Relaxed structures: P2/c ScNbO4(010) on I41/amd NbBO4(110)

2 cells of ScNbO4(010) on 2 of NbBO4(110), with [001] along [1-1-1]; the film is strained by +2.6% and −4.2% in the plane and +1.0% along its normal. The learned potential PET-MAD placed the film on the substrate, for up to three pairs of terminations. DFT then relaxed up to 6 Å on each side of the interface, with the rest of the substrate held and the rest of the film rigid, and the same atoms of each slab alone.

The interface (16 B, 32 Nb, 128 O and 16 Sc atoms), relaxed in r2SCAN+rVV10:
192
Lattice="5.1801 0 0 0.6216 9.3035 0 0 0 53.76" pbc="T T F"
O 3.9 1.044 7.175
O 4.199 3.604 7.165
O 1.621 5.696 7.175
O 1.92 8.256 7.165
B 4.041 2.324 7.919
B 1.762 6.976 7.919
Nb 2.589 0.001 8.143
Nb 5.49 4.652 8.143
O 2.803 2.059 8.782
O 5.266 2.601 8.798
O 0.524 6.711 8.782
O 2.986 7.253 8.798
O 1.191 0.373 9.499
O 1.706 4.284 9.506
O 4.091 5.024 9.499
O 4.607 8.935 9.506
B 5.18 0.001 10.291
Nb 1.45 2.327 10.257
B 2.9 4.652 10.291
Nb 4.351 6.979 10.257
O 5.029 1.22 11.064
O 3.057 3.431 11.059
O 2.75 5.872 11.064
O 0.777 8.082 11.059
O 2.434 1.226 11.675
O 0.468 3.427 11.676
O 5.335 5.878 11.675
O 3.369 8.079 11.676
B 2.59 0 12.46
Nb 4.04 2.326 12.46
B 0.311 4.652 12.46
Nb 1.761 6.978 12.46
O 3.764 0.398 13.246
O 4.317 4.254 13.246
O 1.485 5.049 13.246
O 2.038 8.906 13.246
O 0.277 1.928 13.873
O 2.624 2.723 13.873
O 3.178 6.58 13.873
O 5.525 7.375 13.873
Nb 0 0 14.658
B 1.45 2.326 14.658
Nb 2.901 4.652 14.658
B 4.351 6.978 14.658
O 1.61 1.097 15.444
O 1.291 3.555 15.444
O 4.511 5.749 15.444
O 4.192 8.207 15.444
O 4.2 1.097 16.07
O 3.881 3.555 16.07
O 1.921 5.749 16.07
O 1.602 8.207 16.07
Nb 2.59 0 16.856
B 4.04 2.326 16.856
Nb 0.311 4.652 16.856
B 1.761 6.978 16.856
O 2.867 1.928 17.642
O 5.214 2.723 17.642
O 0.587 6.58 17.642
O 2.935 7.375 17.642
O 1.174 0.398 18.268
O 1.727 4.254 18.268
O 4.075 5.049 18.268
O 4.628 8.906 18.268
B 0 0 19.054
Nb 1.45 2.326 19.054
B 2.901 4.652 19.054
Nb 4.351 6.978 19.054
O 5.016 1.223 19.835
O 3.073 3.425 19.814
O 0.781 8.069 19.842
O 2.755 5.872 19.858
O 2.427 1.199 20.431
O 0.488 3.439 20.462
O 5.356 5.892 20.486
O 3.379 8.052 20.5
Nb 4.021 2.338 21.211
B 3.191 9.297 21.248
B 0.333 4.662 21.265
Nb 1.773 6.97 21.293
O 4.327 4.279 22.026
O 2 8.906 22.011
O 3.718 0.4 22.056
O 1.486 5.066 22.082
O 2.577 2.747 22.518
O 0.191 1.987 22.621
O 5.54 7.4 22.735
O 3.196 6.576 22.802
B 1.412 2.342 23.328
Nb 5.145 0.033 23.406
Nb 2.966 4.626 23.448
B 4.411 6.97 23.618
O 1.577 1.096 24.067
O 1.431 3.449 24.284
O 4.729 5.739 24.34
O 4.189 8.177 24.396
O 3.95 3.491 24.844
O 4.131 1.122 24.982
O 1.271 8.364 25.134
O 2.546 5.582 25.202
Sc 2.364 2.146 25.633
Nb 4.161 4.837 26.158
Nb 5.056 9.12 26.248
Sc 2.044 7.043 26.363
O 0.92 1.069 26.769
O 2.61 3.663 26.93
O 0.44 5.913 26.925
O 3.589 8.177 27.057
O 3.41 1.173 27.718
O 5.142 3.683 27.75
O 3.146 5.828 27.776
O 0.903 8.263 27.843
Nb 1.583 4.599 28.322
Nb 1.758 0.263 28.353
Sc 4.554 7.065 28.949
Sc 4.232 2.462 29.121
O 0.798 1.366 29.5
O 1.044 5.957 29.524
O 2.497 3.519 29.551
O 2.934 8.211 29.559
O 3.373 1.333 30.741
O 5.124 3.525 30.741
O 3.684 5.985 30.741
O 5.434 8.176 30.741
Sc 1.656 2.426 31.127
Sc 1.967 7.078 31.127
Nb 4.09 0.101 31.957
Nb 4.401 4.753 31.957
O 0.565 1.138 32.346
O 2.753 3.716 32.344
O 0.876 5.79 32.346
O 3.064 8.368 32.344
O 3.154 1.138 33.572
O 5.342 3.716 33.573
O 3.465 5.79 33.572
O 5.653 8.367 33.573
Nb 1.501 0.103 33.961
Nb 1.811 4.755 33.961
Sc 4.246 2.427 34.79
Sc 4.557 7.079 34.79
O 0.783 1.333 35.178
O 2.533 3.524 35.175
O 1.094 5.984 35.178
O 2.844 8.176 35.175
O 3.373 1.333 36.47
O 5.124 3.525 36.47
O 3.684 5.985 36.47
O 5.434 8.176 36.47
Sc 1.656 2.426 36.855
Sc 1.967 7.078 36.855
Nb 4.09 0.101 37.686
Nb 4.401 4.753 37.686
O 0.565 1.138 38.075
O 2.753 3.716 38.072
O 0.876 5.79 38.075
O 3.064 8.368 38.072
O 3.154 1.138 39.301
O 5.342 3.716 39.301
O 3.465 5.79 39.301
O 5.653 8.367 39.301
Nb 1.501 0.103 39.689
Nb 1.811 4.755 39.689
Sc 4.246 2.427 40.519
Sc 4.557 7.079 40.519
O 0.783 1.333 40.906
O 2.533 3.524 40.904
O 1.094 5.984 40.906
O 2.844 8.176 40.904
O 3.355 1.326 42.156
O 5.141 3.531 42.157
O 3.666 5.978 42.156
O 5.452 8.183 42.157
Sc 1.656 2.426 42.606
Sc 1.967 7.078 42.606
Nb 4.091 0.102 43.349
Nb 4.402 4.754 43.349
O 0.5 1.179 43.822
O 2.81 3.685 43.815
O 0.811 5.831 43.822
O 3.121 8.336 43.815
O 3.072 1.16 44.955
O 5.421 3.702 44.958
O 3.382 5.812 44.955
O 5.732 8.354 44.958
Nb 1.503 0.104 45.526
Nb 1.814 4.755 45.526
Sc 4.251 2.426 45.887
Sc 4.562 7.077 45.887
O 0.536 1.233 46.623
O 2.788 3.627 46.618
O 0.847 5.885 46.623
O 3.099 8.279 46.618

The strained slab of P2/c ScNbO4(010) alone (16 Nb, 64 O and 16 Sc atoms), relaxed in r2SCAN+rVV10:
96
Lattice="5.1801 0 0 0.6216 9.3035 0 0 0 35.84" pbc="T T F"
O 3.123 1.236 7.124
O 5.359 3.628 7.127
O 3.433 5.888 7.124
O 5.67 8.28 7.127
Sc 1.651 2.431 7.846
Sc 1.962 7.083 7.846
Nb 4.084 0.106 8.218
Nb 4.395 4.758 8.218
O 0.479 1.163 8.785
O 2.817 3.705 8.784
O 0.79 5.815 8.785
O 3.128 8.357 8.784
O 3.086 1.182 9.926
O 5.388 3.686 9.929
O 3.397 5.834 9.926
O 5.699 8.337 9.929
Nb 1.492 0.107 10.386
Nb 1.803 4.758 10.386
Sc 4.237 2.432 11.139
Sc 4.548 7.084 11.139
O 0.757 1.332 11.581
O 2.54 3.534 11.58
O 1.067 5.984 11.581
O 2.851 8.185 11.58
O 3.364 1.338 12.838
O 5.114 3.529 12.838
O 3.675 5.989 12.838
O 5.425 8.181 12.838
Sc 1.646 2.431 13.223
Sc 1.957 7.083 13.223
Nb 4.08 0.106 14.054
Nb 4.391 4.757 14.054
O 0.555 1.142 14.443
O 2.743 3.721 14.441
O 0.866 5.794 14.443
O 3.054 8.373 14.441
O 3.144 1.143 15.669
O 5.333 3.72 15.669
O 3.455 5.795 15.669
O 5.644 8.372 15.669
Nb 1.491 0.108 16.058
Nb 1.802 4.759 16.058
Sc 4.237 2.432 16.887
Sc 4.548 7.083 16.887
O 0.773 1.337 17.274
O 2.524 3.529 17.272
O 1.084 5.989 17.274
O 2.835 8.18 17.272
O 3.364 1.338 18.567
O 5.114 3.529 18.566
O 3.675 5.989 18.567
O 5.425 8.181 18.566
Sc 1.646 2.431 18.952
Sc 1.957 7.083 18.952
Nb 4.08 0.106 19.782
Nb 4.391 4.757 19.782
O 0.555 1.142 20.171
O 2.743 3.721 20.169
O 0.866 5.794 20.171
O 3.054 8.373 20.169
O 3.144 1.143 21.397
O 5.333 3.72 21.398
O 3.455 5.795 21.397
O 5.644 8.372 21.398
Nb 1.491 0.108 21.786
Nb 1.802 4.759 21.786
Sc 4.237 2.432 22.616
Sc 4.548 7.083 22.616
O 0.773 1.337 23.003
O 2.524 3.529 23
O 1.084 5.989 23.003
O 2.835 8.18 23
O 3.345 1.331 24.253
O 5.131 3.536 24.254
O 3.656 5.983 24.253
O 5.442 8.188 24.254
Sc 1.646 2.431 24.703
Sc 1.957 7.083 24.703
Nb 4.082 0.107 25.446
Nb 4.392 4.758 25.446
O 0.49 1.184 25.918
O 2.801 3.689 25.911
O 0.801 5.835 25.918
O 3.111 8.341 25.911
O 3.062 1.165 27.051
O 5.412 3.707 27.055
O 3.373 5.816 27.051
O 5.722 8.358 27.055
Nb 1.494 0.108 27.623
Nb 1.805 4.76 27.623
Sc 4.241 2.43 27.983
Sc 4.552 7.082 27.983
O 0.526 1.237 28.72
O 2.779 3.632 28.714
O 0.837 5.889 28.72
O 3.089 8.284 28.714
